Relaxed surfaces of V2MoSi (P42/mmc)

Miller indices refer to the conventional cell with roughly a = 4.8 Å, c = 4.8 Å. A slab's termination, or an adsorbate's site, needn't be the most stable one. Unless it was free, the lattice is the bulk crystal's, which may come from another functional.

A (001) slab (12 Mo, 12 Si and 24 V atoms), relaxed in r2SCAN:
48
Lattice="6.6593 0 0 0 6.6593 0 0 0 29.0998" pbc="T T F"
Mo 0 0 7.379
Si 1.673 1.673 8.51
Si 4.986 4.986 8.51
V 4.19 0.825 8.674
V 5.835 2.469 8.674
V 0.825 4.19 8.674
V 2.469 5.835 8.674
Mo 3.33 3.33 9.516
Mo 0 0 9.699
V 2.498 0.827 10.929
V 0.827 2.498 10.929
V 5.832 4.162 10.929
V 4.162 5.832 10.929
Si 4.984 1.676 10.981
Si 1.676 4.984 10.981
Mo 3.33 3.33 12.074
Mo 0 0 12.159
Si 1.668 1.668 13.344
Si 4.991 4.991 13.344
V 4.153 0.83 13.351
V 5.829 2.506 13.351
V 0.83 4.153 13.351
V 2.506 5.829 13.351
Mo 3.33 3.33 14.53
Mo 0 0 14.57
V 2.499 0.823 15.749
V 0.823 2.499 15.749
V 5.836 4.16 15.749
V 4.16 5.836 15.749
Si 4.998 1.661 15.756
Si 1.661 4.998 15.756
Mo 3.33 3.33 16.941
Mo 0 0 17.026
Si 1.654 1.654 18.119
Si 5.005 5.005 18.119
V 4.157 0.832 18.171
V 5.827 2.502 18.171
V 0.832 4.157 18.171
V 2.502 5.827 18.171
Mo 3.33 3.33 19.401
Mo 0 0 19.584
V 2.505 0.861 20.425
V 0.861 2.505 20.425
V 5.799 4.154 20.425
V 4.154 5.799 20.425
Si 5.003 1.656 20.59
Si 1.656 5.003 20.59
Mo 3.33 3.33 21.721

A (001) slab (6 Mo, 6 Si and 12 V atoms), relaxed in r2SCAN with the first 8 atoms held:
24
Lattice="4.7088 0 0 0 4.7088 0 0 0 27.8898" pbc="T T F"
Mo 0 0 12.13
V 2.354 1.183 13.34
Si 0 2.354 13.34
V 2.354 3.526 13.34
Mo 0 0 14.55
Si 2.354 0 15.76
V 1.183 2.354 15.76
V 3.526 2.354 15.76
Mo 0 0 7.345
Si 0 2.354 8.468
V 2.354 1.13 8.588
V 2.354 3.579 8.588
Mo 0 0 9.674
V 1.179 2.354 10.903
V 3.53 2.354 10.903
Si 2.354 0 10.953
Mo 0 0 17.008
V 2.354 1.18 18.123
Si 0 2.354 18.127
V 2.354 3.529 18.123
Mo 0 0 19.558
V 1.288 2.354 20.36
V 3.421 2.354 20.36
Si 2.354 0 20.502

A (100) slab (6 Mo, 6 Si and 12 V atoms), relaxed in r2SCAN with the first 8 atoms held:
24
Lattice="4.7088 0 0 0 4.8399 0 0 0 27.5349" pbc="T T F"
V 1.183 0 11.999
V 3.526 0 11.999
Si 0 2.42 11.999
V 2.354 2.42 13.17
Si 2.354 0 14.353
Mo 0 1.21 14.353
Mo 0 3.63 14.353
V 2.354 2.42 15.536
Si 0 2.42 7.269
V 1.011 0 7.417
V 3.698 0 7.417
V 2.354 2.42 8.316
Si 2.354 0 9.658
Mo 0 1.219 9.671
Mo 0 3.621 9.671
V 2.354 2.42 10.789
V 1.191 0 16.715
V 3.518 0 16.715
Si 0 2.42 16.708
V 2.354 2.42 17.923
Mo 0 1.218 19.024
Mo 0 3.622 19.024
Si 2.354 0 19.051
V 2.354 2.42 20.082

A (102) slab (20 Mo, 20 Si and 40 V atoms), relaxed in r2SCAN:
80
Lattice="4.7088 0 0 0 21.1771 0 0 0 25.3418" pbc="T T F"
Si 2.354 21.135 7.535
V 2.354 4.422 8.074
V 2.354 14.961 8.087
Mo 0 0.419 8.267
Mo 0 5.826 8.323
Si 0 13.844 8.322
Mo 0 16.43 8.316
Si 0 3.259 8.374
Mo 0 11.004 8.373
V 1.142 19.149 8.522
V 3.567 19.149 8.522
V 1.075 8.562 8.553
V 3.634 8.562 8.553
V 2.354 2.192 8.901
V 2.354 12.855 8.982
Si 2.354 6.456 9.516
Si 2.354 17.012 9.515
V 2.354 10.68 9.908
V 2.354 0.079 10.06
Mo 0 1.659 10.441
Mo 0 12.25 10.439
V 1.185 4.326 10.509
V 3.524 4.326 10.509
Mo 0 6.935 10.518
V 1.184 14.905 10.518
V 3.525 14.905 10.518
Mo 0 17.528 10.503
Si 0 9.645 10.608
Si 0 20.219 10.576
V 2.354 8.562 11.065
V 2.354 19.142 11.077
Si 2.354 2.224 11.593
Si 2.354 12.793 11.582
V 2.354 6.462 12.153
V 2.354 17.046 12.154
Mo 0 2.77 12.647
V 1.183 0.119 12.664
V 3.526 0.119 12.664
Si 0 5.412 12.671
Mo 0 8.055 12.695
V 1.183 10.706 12.677
V 3.526 10.706 12.677
Mo 0 13.355 12.651
Si 0 16.001 12.671
Mo 0 18.647 12.691
V 2.354 4.363 13.189
V 2.354 14.956 13.188
Si 2.354 8.601 13.749
Si 2.354 19.209 13.759
V 2.354 2.263 14.276
V 2.354 12.86 14.265
Si 0 1.18 14.734
Mo 0 3.89 14.824
V 1.185 6.499 14.833
V 3.524 6.499 14.833
Si 0 11.783 14.766
Mo 0 14.474 14.838
V 1.184 17.097 14.823
V 3.525 17.097 14.823
Mo 0 9.166 14.901
Mo 0 19.752 14.903
V 2.354 10.746 15.282
V 2.354 0.145 15.434
Si 2.354 4.369 15.826
Si 2.354 14.99 15.826
V 2.354 8.633 16.441
V 2.354 19.147 16.36
V 1.075 2.263 16.789
V 3.634 2.263 16.789
V 1.142 12.853 16.819
V 3.567 12.853 16.819
Mo 0 4.999 17.019
Si 0 7.566 16.968
Mo 0 15.572 17.025
Si 0 18.158 17.02
Mo 0 20.998 16.969
Mo 0 10.406 17.075
V 2.354 6.403 17.267
V 2.354 17.041 17.255
Si 2.354 10.868 17.807

A (112) slab (12 Mo, 12 Si and 24 V atoms), relaxed in r2SCAN:
48
Lattice="6.6593 0 0 0 8.2323 0 0 0 25.3512" pbc="T T F"
V 2.616 1.022 7.512
V 0.714 5.138 7.512
Mo 0.205 1.935 7.72
Mo 3.124 6.052 7.72
Si 5.059 0.113 7.884
Si 4.93 4.229 7.884
V 2.42 3.62 8.41
V 0.909 7.736 8.41
V 4.141 2.196 9.267
V 5.848 6.312 9.267
Mo 0.001 3.532 9.669
Mo 3.329 7.648 9.669
Si 1.678 1.539 9.828
Si 1.651 5.655 9.828
V 5.856 0.854 10.266
V 4.133 4.97 10.266
V 2.497 3.603 11.204
V 0.833 7.719 11.204
Mo 3.35 0.849 11.697
Si 4.99 2.92 11.69
Mo 6.639 4.965 11.697
Si 4.999 7.036 11.69
V 0.815 2.255 12.203
V 2.515 6.371 12.203
V 5.844 0.895 13.148
V 4.145 5.011 13.148
Si 1.67 0.23 13.661
Mo 3.31 2.301 13.654
Si 1.66 4.346 13.661
Mo 0.02 6.417 13.654
V 5.827 3.663 14.147
V 4.162 7.779 14.147
V 0.803 2.295 15.085
V 2.527 6.412 15.085
Si 4.981 1.61 15.523
Si 5.008 5.726 15.523
Mo 3.331 3.734 15.683
Mo 6.658 7.85 15.683
V 2.518 0.953 16.085
V 0.811 5.07 16.085
V 5.75 3.646 16.941
V 4.239 7.762 16.941
Si 1.601 3.036 17.467
Si 1.729 7.153 17.467
Mo 6.454 1.214 17.632
Mo 3.535 5.33 17.632
V 4.043 2.127 17.839
V 5.946 6.244 17.839

A (211) slab (12 Mo, 12 Si and 24 V atoms), relaxed in r2SCAN:
48
Lattice="6.7526 0 0 -0.1854 8.2302 0 0 0 25.2005" pbc="T T F"
V 2.63 3.371 7.54
Mo 0.53 7.701 7.489
Si 5.096 2.577 7.824
V 0.01 4.588 7.837
V 3.414 0.528 7.859
Si 4.924 6.78 7.85
V 0.971 2.093 8.338
Mo 2.292 6.216 8.263
Mo 4.124 4.734 9.142
V 5.995 0.61 9.213
V -0.061 6.115 9.648
V 3.383 1.99 9.675
Si 1.66 4.095 9.779
Si 1.562 8.204 9.772
Mo 5.892 3.399 10.188
V 4.084 7.531 10.18
V 2.449 6.112 11.13
Mo 0.876 2.007 11.163
Si 5.125 1.304 11.631
Si 5.004 5.407 11.601
V -0.124 7.459 11.65
V 3.406 3.349 11.664
Mo 2.607 0.63 12.145
V 0.818 4.749 12.129
V 5.935 3.334 13.072
Mo 4.145 7.452 13.055
V 3.347 4.733 13.537
V 0.124 0.623 13.55
Si 1.749 2.676 13.599
Si 1.627 6.778 13.569
Mo 5.877 6.076 14.037
V 4.304 1.97 14.071
V 2.669 0.551 15.02
Mo 0.861 4.683 15.013
Si 5.093 3.988 15.422
Si 5.005 8.109 15.429
V 3.37 6.092 15.526
V 0.061 1.968 15.552
V 0.758 7.472 15.987
Mo 2.629 3.348 16.058
Mo 4.461 1.867 16.938
V 5.782 5.989 16.863
V 3.338 7.554 17.342
Si 1.828 1.302 17.35
V -0.01 3.495 17.364
Si 1.657 5.505 17.377
Mo 6.223 0.382 17.711
V 4.123 4.711 17.66

A (101) slab (8 Mo, 8 Si and 16 V atoms), relaxed in r2SCAN with the first 12 atoms held:
32
Lattice="4.7088 0 0 0 6.7526 0 0 0 27.2404" pbc="T T F"
Mo 0 4.336 11.509
V 2.354 6.028 11.505
V 1.183 1.827 12.353
V 3.526 1.827 12.353
V 2.354 4.379 13.2
Mo 0 6.071 13.196
Si 2.354 0.185 14.04
Si 0 3.562 14.04
Mo 0 1.053 14.884
V 2.354 2.745 14.88
V 1.183 5.296 15.728
V 3.526 5.296 15.728
Si 0 3.383 7.484
Si 2.354 0.154 7.552
Mo 0 0.802 8.032
V 2.354 2.713 8.109
V 1.191 5.139 9.003
V 3.518 5.139 9.003
Mo 0 2.532 9.839
V 2.354 1.003 9.889
Si 0 0.081 10.664
Si 2.354 3.482 10.679
V 2.354 1.086 16.567
Mo 0 2.807 16.58
Si 0 0.232 17.359
Si 2.354 3.651 17.359
Mo 0 4.561 18.418
V 2.354 6.133 18.361
V 1.161 1.95 18.927
V 3.548 1.95 18.927
V 2.354 4.386 19.753
Mo 0 6.524 19.868

A (201) slab (20 Mo, 20 Si and 40 V atoms), relaxed in r2SCAN:
80
Lattice="4.7088 0 0 0 21.5288 0 0 0 25.166" pbc="T T F"
Si 0 1.339 7.473
Mo 0 7.476 7.922
Mo 0 18.213 7.915
V 2.354 0.862 8.32
Si 2.354 8.676 8.341
V 2.354 6.089 8.428
V 2.354 11.547 8.421
Si 2.354 19.476 8.395
V 1.25 3.348 8.481
V 3.458 3.348 8.481
V 1.311 14.166 8.489
V 3.398 14.166 8.489
V 2.354 16.902 8.456
Mo 0 20.54 8.792
Mo 0 9.696 8.87
Si 0 16.261 9.443
Si 0 5.511 9.461
Mo 0 11.961 9.767
Mo 0 1.19 10.005
V 2.354 10.377 10.371
V 2.354 21.153 10.396
Si 2.354 2.286 10.547
V 2.354 5.009 10.479
V 1.189 7.672 10.463
V 3.52 7.672 10.463
Si 2.354 13.043 10.528
V 2.354 15.786 10.485
V 1.187 18.437 10.46
V 3.522 18.437 10.46
Mo 0 3.376 11.035
Mo 0 14.123 10.998
Si 0 9.881 11.472
Si 0 20.59 11.497
Mo 0 5.546 12.084
Mo 0 16.315 12.063
V 2.354 9.324 12.533
V 1.176 1.251 12.59
V 3.533 1.251 12.59
V 2.354 3.965 12.633
Si 2.354 6.645 12.583
V 1.176 12.038 12.576
V 3.533 12.038 12.576
V 2.354 14.731 12.615
Si 2.354 17.409 12.583
V 2.354 20.087 12.551
Mo 0 7.743 13.082
Mo 0 18.503 13.103
Si 0 3.408 13.694
Si 0 14.228 13.669
Mo 0 9.913 14.131
Mo 0 20.695 14.168
Si 2.354 0.247 14.638
Si 2.354 11.003 14.619
V 1.189 5.618 14.703
V 3.52 5.618 14.703
V 2.354 8.281 14.687
V 1.187 16.381 14.706
V 3.522 16.381 14.706
V 2.354 19.032 14.681
V 2.354 2.912 14.795
V 2.354 13.665 14.77
Mo 0 12.099 15.161
Mo 0 1.328 15.399
Si 0 7.779 15.705
Si 0 18.557 15.723
Mo 0 3.594 16.296
Mo 0 14.279 16.374
V 2.354 1.742 16.745
V 2.354 7.2 16.738
V 1.25 9.942 16.685
V 3.458 9.942 16.685
V 2.354 17.916 16.71
V 1.311 20.652 16.677
V 3.398 20.652 16.677
Si 2.354 4.613 16.825
V 2.354 12.428 16.846
Si 2.354 15.342 16.771
Mo 0 5.813 17.244
Mo 0 16.605 17.251
Si 0 11.95 17.693

A (111) slab (8 Mo, 8 Si and 16 V atoms), relaxed in r2SCAN with the first 12 atoms held:
32
Lattice="6.6593 0 0 3.3297 5.8746 0 0 0 24.8702" pbc="T T F"
Si 8.324 3.15 10.722
Mo 6.659 1.21 11.408
V 4.158 2.676 11.411
V 7.488 5.618 11.405
Si 4.994 5.144 12.094
V 2.501 1.737 12.776
Mo 6.659 3.204 12.78
V 9.161 4.67 12.783
Si 4.994 1.263 13.465
V 4.158 3.731 14.148
V 0.828 0.789 14.155
Mo 6.659 5.197 14.151
Mo 3.524 0.839 7.374
V 9.267 5.866 7.449
V 5.696 2.645 7.508
Si 4.999 5.08 8.053
Mo 3.329 3.018 8.571
V 7.412 1.694 8.677
V 7.55 4.686 8.699
Si 4.975 1.197 9.461
V 2.501 0.715 10.048
V 5.848 3.611 10.026
Mo 3.313 5.068 10.021
Si 8.336 3.229 14.781
V 5.906 2.754 15.543
V 9.116 5.61 15.51
Mo 3.299 1.384 15.604
Si 4.998 5.211 16.092
V 7.559 1.705 16.753
Mo 3.28 3.512 16.832
V 7.456 4.627 16.758
Si 5.092 1.252 17.376

A (110) slab (8 Mo, 8 Si and 16 V atoms), relaxed in r2SCAN with the first 12 atoms held:
32
Lattice="4.8399 0 0 0 6.6593 0 0 0 27.0622" pbc="T T F"
Mo 1.21 0 11.448
Mo 3.63 0 11.448
V 0 2.501 12.277
V 2.42 4.158 12.277
Si 2.42 1.665 13.113
Si 0 4.994 13.113
V 0 0.828 13.949
V 2.42 5.831 13.949
Mo 1.21 3.33 14.778
Mo 3.63 3.33 14.778
V 2.42 0.828 15.606
V 0 5.831 15.606
V 0 0.936 7.427
V 2.42 5.723 7.427
Mo 1.21 3.33 8.218
Mo 3.63 3.33 8.218
V 2.42 0.766 8.846
V 0 5.894 8.846
Si 0 1.661 9.821
Si 2.42 4.999 9.821
V 2.42 2.497 10.612
V 0 4.163 10.612
Si 0 1.639 16.429
Si 2.42 5.02 16.429
V 2.42 2.582 17.227
V 0 4.078 17.227
Mo 1.21 0 18.134
Mo 3.63 0 18.134
V 0 2.394 18.983
V 2.42 4.265 18.983
Si 2.42 1.836 19.557
Si 0 4.823 19.557

A (212) slab (28 Mo, 28 Si and 56 V atoms), relaxed in r2SCAN:
112
Lattice="10.5293 0 0 4.2117 12.8317 0 0 0 25.7001" pbc="T T F"
Mo 4.345 12.21 7.402
Si 8.458 0.585 7.519
Mo 12.458 5.907 7.518
V 2.239 0.679 7.917
V 4.219 7.209 7.94
V 12.076 10.941 8.133
V 9.801 4.362 8.216
V 4.58 4.52 8.239
Si 7.276 4.537 8.18
V 6.747 10.861 8.249
Si 9.493 10.944 8.215
V 10.588 1.575 8.633
V 12.743 8.046 8.633
Mo 6.302 0.557 8.775
Mo 2.077 3.727 8.793
Mo 8.468 6.936 8.806
Mo 4.207 10.13 8.805
Si 4.197 2.052 8.994
Si 6.329 8.424 8.995
V 8.462 2.403 9.309
V 10.561 8.828 9.34
V 11.017 5.911 9.584
V 5.715 5.911 9.66
V 7.856 12.302 9.659
V 13.171 12.304 9.726
Si 3.108 5.908 9.801
Si 5.251 12.303 9.799
V 6.298 3.071 10.081
V 8.459 9.48 10.081
Mo 8.424 5.119 10.419
Mo 10.566 11.548 10.443
Mo 2.082 1.846 10.451
Si 10.537 3.458 10.488
Mo 4.204 8.274 10.472
Si 12.643 9.862 10.501
V 4.204 3.811 10.855
V 6.338 10.204 10.863
V 4.743 0.919 11.284
V 10.008 0.94 11.273
Si 7.37 0.951 11.258
V 6.847 7.324 11.282
Si 9.477 7.348 11.257
V 12.083 7.356 11.259
V 2.073 4.463 11.674
V 4.197 10.887 11.679
Mo 8.418 3.231 12.038
Mo 10.52 9.651 12.042
Mo 2.132 0.031 12.072
Si 6.318 4.826 12.051
Mo 4.218 6.449 12.074
Si 8.446 11.248 12.055
V 10.522 5.184 12.455
V 12.638 11.61 12.467
V 5.779 2.326 12.828
V 7.894 8.74 12.824
Si 3.159 2.322 12.85
V 11.068 2.317 12.872
Si 5.265 8.738 12.85
V 13.164 8.735 12.876
V 8.421 5.865 13.234
V 10.536 12.291 13.245
Mo 4.185 4.612 13.628
Si 2.083 6.227 13.645
Mo 6.311 11.026 13.627
Si 4.212 12.649 13.649
Mo 8.429 1.413 13.662
Mo 10.539 7.824 13.658
V 4.245 0.181 14.026
V 6.333 6.588 14.021
V 1.575 3.724 14.416
V 6.839 3.704 14.427
Si 9.477 3.692 14.442
V 8.975 10.119 14.441
Si 11.581 10.127 14.443
V 3.682 10.151 14.418
V 2.114 0.833 14.846
V 4.191 7.271 14.837
Si 6.31 1.185 15.212
Mo 4.236 2.797 15.249
Si 8.415 7.613 15.199
Mo 6.325 9.201 15.228
Mo 10.493 5.927 15.257
Mo 12.635 12.356 15.281
V 10.549 1.572 15.619
V 12.6 7.995 15.619
Si 5.278 5.172 15.901
Si 7.422 11.567 15.899
V 2.674 5.173 16.041
V 7.888 5.171 15.975
V 4.814 11.564 16.04
V 10.041 11.564 16.116
V 8.385 2.24 16.391
V 10.498 8.647 16.36
Si 2.12 2.591 16.706
Si 4.2 9.051 16.705
Mo 4.241 0.916 16.907
Mo 10.545 4.087 16.925
Mo 6.322 7.345 16.895
Mo 12.59 10.539 16.894
V 6.259 3.069 17.067
V 8.316 9.429 17.067
V 1.737 0.123 17.462
Si 9.571 0.106 17.52
V 7.046 0.282 17.484
Si 11.565 6.531 17.485
V 3.783 6.614 17.452
V 8.983 6.534 17.567
V 4.078 3.964 17.783
V 6.311 10.266 17.76
Si 8.389 4.058 18.181
Mo 8.6 11.568 18.182
Mo 6.184 5.265 18.298

A (210) slab (20 Mo, 20 Si and 40 V atoms), relaxed in r2SCAN:
80
Lattice="4.8399 0 0 0 21.0586 0 0 0 25.1093" pbc="T T F"
Si 0 18.967 7.485
V 0 2.214 7.958
V 0 12.651 7.996
Si 2.42 1.063 8.311
Si 2.42 11.565 8.271
V 2.42 19.372 8.29
V 2.42 3.676 8.428
Mo 1.235 6.333 8.438
Mo 3.605 6.333 8.438
V 2.42 8.889 8.443
V 2.42 14.176 8.399
Mo 1.224 16.883 8.404
Mo 3.616 16.883 8.404
V 0 0.053 8.843
V 0 10.62 8.92
Si 0 4.254 9.436
Si 0 14.75 9.43
V 0 8.437 9.844
V 0 18.983 9.979
Mo 1.213 2.12 10.441
Mo 3.627 2.12 10.441
V 2.42 9.982 10.399
V 2.42 15.252 10.428
V 2.42 20.526 10.379
V 2.42 4.728 10.457
Si 2.42 7.372 10.489
Mo 1.215 12.63 10.456
Mo 3.625 12.63 10.456
Si 2.42 17.909 10.465
V 0 6.319 10.975
V 0 16.844 10.964
Si 0 0.024 11.502
Si 0 10.513 11.502
V 0 4.225 12.047
V 0 14.754 12.039
V 2.42 0.528 12.539
Mo 1.209 18.961 12.54
Mo 3.631 18.961 12.54
Si 2.42 3.159 12.555
V 2.42 5.789 12.571
Mo 1.209 8.415 12.569
Mo 3.631 8.415 12.569
V 2.42 11.056 12.554
Si 2.42 13.688 12.555
V 2.42 16.32 12.555
V 0 2.093 13.062
V 0 12.622 13.071
Si 0 6.293 13.607
Si 0 16.863 13.607
V 0 -0.001 14.135
V 0 10.532 14.146
Si 2.42 9.467 14.644
Si 2.42 20.004 14.62
V 2.42 1.59 14.652
Mo 1.213 4.198 14.668
Mo 3.627 4.198 14.668
V 2.42 6.85 14.73
V 2.42 12.124 14.682
Mo 1.215 14.746 14.653
Mo 3.625 14.746 14.653
V 2.42 17.394 14.711
V 0 8.393 15.131
V 0 18.939 15.266
Si 0 2.063 15.673
Si 0 12.626 15.679
V 0 16.756 16.189
V 0 6.264 16.266
V 2.42 2.642 16.682
Mo 1.224 10.493 16.706
Mo 3.616 10.493 16.706
V 2.42 13.2 16.71
V 2.42 18.487 16.666
Mo 1.235 21.043 16.671
Mo 3.605 21.043 16.671
Si 2.42 5.255 16.798
V 2.42 8.004 16.819
Si 2.42 15.811 16.838
V 0 14.726 17.113
V 0 4.104 17.151
Si 0 8.409 17.625

A (221) slab (28 Mo, 28 Si and 56 V atoms), relaxed in r2SCAN:
112
Lattice="10.7644 0 0 -4.1197 12.6654 0 0 0 25.6001" pbc="T T F"
V 9.823 0.673 7.488
Si 1.172 1.993 7.469
V 7.778 7.032 7.553
Mo 7.464 2.251 7.878
Mo 5.426 8.607 7.886
V -2.346 12.299 8.125
V -0.135 5.947 8.233
V 5.381 5.998 8.159
Si 2.392 6.14 8.199
V 3.297 12.293 8.16
Si 0.214 12.453 8.233
Mo 9.709 3.11 8.476
Mo 7.609 9.511 8.513
V 3.31 2.047 8.821
V 7.726 5.231 8.859
V 1.319 8.349 8.887
V 5.677 11.536 8.875
Si 5.54 3.532 8.96
Si 3.484 9.86 8.968
Mo 1.164 3.897 9.219
Mo -0.927 10.217 9.262
V 6.097 1.057 9.582
V -1.398 7.375 9.577
V 4.059 7.406 9.616
V 0.653 1.006 9.698
Si 8.76 1.091 9.764
Si 6.705 7.448 9.786
Mo 3.385 4.582 9.998
Mo 1.292 10.907 9.973
V 3.26 0.277 10.433
V 7.72 3.375 10.445
V 1.218 6.605 10.392
Si -0.901 4.957 10.46
V 5.648 9.707 10.468
Si -2.949 11.272 10.482
Mo 5.569 5.321 10.828
Mo 3.496 11.647 10.825
V -0.401 2.519 11.23
Si 2.278 2.528 11.226
V 4.973 2.474 11.225
V -2.436 8.841 11.23
V 2.919 8.805 11.228
Si 0.222 8.85 11.228
Mo 7.757 6.005 11.653
Mo 5.684 12.339 11.652
Si 5.487 0.022 11.977
V 7.645 1.63 12.018
V 1.285 4.782 12.01
Si 3.447 6.354 11.99
V 5.604 7.964 12.037
V -0.78 11.111 11.996
Mo 1.201 0.401 12.428
Mo -0.848 6.733 12.428
V 3.955 3.927 12.781
Si 6.645 3.912 12.8
V 9.334 3.897 12.819
Si 4.585 10.245 12.8
V 7.281 10.221 12.833
V 1.889 10.268 12.767
Mo 3.373 1.091 13.172
Mo 1.324 7.423 13.172
Si 9.843 1.47 13.61
V 1.24 3.042 13.59
V 5.644 6.194 13.582
Si 7.802 7.802 13.623
V -0.814 9.379 13.604
V 3.566 12.525 13.563
Mo 5.533 1.819 13.947
Mo 3.485 8.15 13.948
Si 0.247 5.297 14.374
V 2.926 5.305 14.37
V 8.316 5.35 14.375
Si -1.816 11.639 14.372
V 0.841 11.648 14.371
V 6.25 11.684 14.372
Mo 7.72 2.503 14.772
Mo 5.673 8.843 14.775
Si 3.426 2.867 15.14
Si 1.355 9.218 15.118
V 3.521 10.783 15.133
V 1.307 1.219 15.208
V 5.57 4.449 15.155
V -0.735 7.548 15.167
Mo -0.86 3.242 15.602
Mo -2.887 9.583 15.627
Si 6.584 0.376 15.814
Si 4.529 6.733 15.836
V 1.872 6.818 15.902
V 3.923 0.449 16.023
V 9.23 0.419 15.984
V 7.193 6.768 16.018
Mo -0.667 10.272 16.338
Mo 1.361 3.927 16.381
Si 7.749 4.292 16.64
Si 5.685 10.63 16.632
V 5.563 2.593 16.741
V 3.493 8.954 16.725
V -2.914 12.14 16.713
V -0.785 5.777 16.779
Mo 3.581 4.714 17.124
Mo 1.56 10.979 17.087
Si 0.133 1.684 17.401
V 7.909 1.826 17.441
V 2.66 1.877 17.367
Si -1.808 8.037 17.367
V 5.873 8.196 17.44
V 0.752 8.19 17.475
Mo 5.825 5.573 17.722
Mo 3.743 11.883 17.714
V 5.511 0.792 18.048
Si 1.353 5.831 18.131
V 3.467 7.151 18.112
